Relaxed structures from a DFT study of SiH2F adsorbed on Ni-terminated δ-Ni2Si(100) (axes b < a < c)

They can include metastable forms and reference structures, such as a clean host or a free molecule. Learned potentials proposed many of the starting structures, and made any amorphous part.

A slab (FH2Ni48Si25), relaxed in rev-vdW-DF2 with the first 32 atoms held:
76
Lattice="10.2355 0 0 -0.551 10.2207 0 0 0 22.5" pbc="T T F"
Ni 0.311 1.679 6
Ni 7.85 4.234 6
Ni 5.154 6.789 6
Ni 2.457 9.344 6
Ni 4.737 0.949 6.646
Ni 2.041 3.504 6.646
Ni 9.58 6.059 6.646
Ni 6.883 8.614 6.646
Si 9.008 0.055 6.872
Si 6.311 2.61 6.872
Si 3.615 5.165 6.872
Si 0.918 7.72 6.872
Si 2.542 1.332 7.232
Si -0.155 3.887 7.232
Si 7.384 6.443 7.232
Si 4.687 8.998 7.232
Ni 8.507 2.226 7.459
Ni 5.81 4.782 7.459
Ni 3.114 7.337 7.459
Ni 0.417 9.892 7.459
Ni 6.777 0.401 8.104
Ni 4.081 2.956 8.104
Ni 1.384 5.511 8.104
Ni 8.923 8.067 8.104
Ni 0.762 2.154 8.508
Ni 8.3 4.709 8.508
Ni 5.604 7.264 8.508
Ni 2.907 9.819 8.508
Ni 9.268 0.329 9.154
Ni 6.571 2.884 9.154
Ni 3.874 5.439 9.154
Ni 1.178 7.994 9.154
Si 4.991 1.226 9.339
Si 2.3 3.778 9.346
Si 9.843 6.327 9.339
Si 7.141 8.887 9.329
Si 8.733 2.471 9.78
Si 6.038 5.017 9.786
Si 3.336 7.576 9.786
Si 0.649 10.131 9.78
Ni 2.779 1.581 9.931
Ni 0.081 4.138 9.931
Ni 7.618 6.693 9.92
Ni 4.925 9.245 9.92
Ni 4.501 3.403 10.542
Ni 1.808 5.955 10.542
Ni 7.169 0.863 10.566
Ni 9.362 8.483 10.566
Ni 0.357 1.727 11.034
Ni 7.891 4.267 11.046
Ni 5.17 6.806 11.038
Ni 2.488 9.386 11.046
Ni 4.734 0.939 11.58
Ni 2.026 3.488 11.575
Ni 9.57 6.056 11.58
Ni 6.826 8.554 11.581
Si 8.988 0.034 11.911
Ni 8.486 2.212 12.236
Ni 5.783 4.751 12.233
Si 7.391 6.374 12.223
Ni 3.084 7.308 12.233
Si 4.619 9.001 12.223
Ni 0.404 9.87 12.236
Si 2.533 1.321 12.259
Si 6.243 2.546 12.285
Si -0.166 3.878 12.259
Si 3.551 5.097 12.28
Si 0.858 7.648 12.285
Ni 4.04 2.924 12.908
Ni 1.354 5.47 12.908
Ni 6.768 0.345 12.965
Ni 8.868 8.055 12.965
Si 7.038 8.778 13.979
H 7.315 0.114 14.486
H 8.607 8.588 14.486
F 6.216 7.91 15.057

A slab (FH2Ni48Si25), relaxed in rev-vdW-DF2 with the first 32 atoms held:
76
Lattice="10.2355 0 0 -0.551 10.2207 0 0 0 22.5" pbc="T T F"
Ni 0.311 1.679 6
Ni 7.85 4.234 6
Ni 5.154 6.789 6
Ni 2.457 9.344 6
Ni 4.737 0.949 6.646
Ni 2.041 3.504 6.646
Ni 9.58 6.059 6.646
Ni 6.883 8.614 6.646
Si 9.008 0.055 6.872
Si 6.311 2.61 6.872
Si 3.615 5.165 6.872
Si 0.918 7.72 6.872
Si 2.542 1.332 7.232
Si -0.155 3.887 7.232
Si 7.384 6.443 7.232
Si 4.687 8.998 7.232
Ni 8.507 2.226 7.459
Ni 5.81 4.782 7.459
Ni 3.114 7.337 7.459
Ni 0.417 9.892 7.459
Ni 6.777 0.401 8.104
Ni 4.081 2.956 8.104
Ni 1.384 5.511 8.104
Ni 8.923 8.067 8.104
Ni 0.762 2.154 8.508
Ni 8.3 4.709 8.508
Ni 5.604 7.264 8.508
Ni 2.907 9.819 8.508
Ni 9.268 0.329 9.154
Ni 6.571 2.884 9.154
Ni 3.874 5.439 9.154
Ni 1.178 7.994 9.154
Si 4.984 1.209 9.248
Si 2.291 3.788 9.348
Si 7.153 8.879 9.348
Si 9.84 6.334 9.351
Si 8.75 2.464 9.779
Si 6.034 5.037 9.779
Si 3.342 7.571 9.795
Si 0.638 10.133 9.795
Ni 2.766 1.585 9.897
Ni 0.084 4.138 9.939
Ni 7.622 6.694 9.939
Ni 4.928 9.235 9.897
Ni 1.803 5.961 10.545
Ni 9.349 8.509 10.545
Ni 7.243 0.795 10.569
Ni 4.449 3.443 10.569
Ni 7.898 4.284 11.024
Ni 0.334 1.725 11.065
Ni 5.198 6.814 11.065
Ni 2.486 9.375 11.062
Ni 4.713 0.924 11.449
Ni 2.043 3.476 11.595
Ni 9.567 6.045 11.582
Ni 6.855 8.615 11.595
Si 6.304 2.602 11.76
Si 2.538 1.309 12.214
Ni 3.095 7.301 12.235
Si 4.665 8.993 12.214
Ni 0.383 9.872 12.235
Ni 8.478 2.219 12.28
Si -0.162 3.877 12.266
Ni 5.805 4.752 12.28
Si 3.559 5.08 12.308
Si 7.374 6.435 12.266
Si 0.857 7.656 12.283
Si 8.375 10.215 12.308
Ni 1.353 5.478 12.907
Ni 8.891 8.034 12.907
Ni 6.677 0.433 12.972
Ni 4.118 2.858 12.972
Si 5.919 2.195 14.123
H 6.172 0.582 14.495
H 4.293 2.362 14.495
F 6.608 2.923 15.378
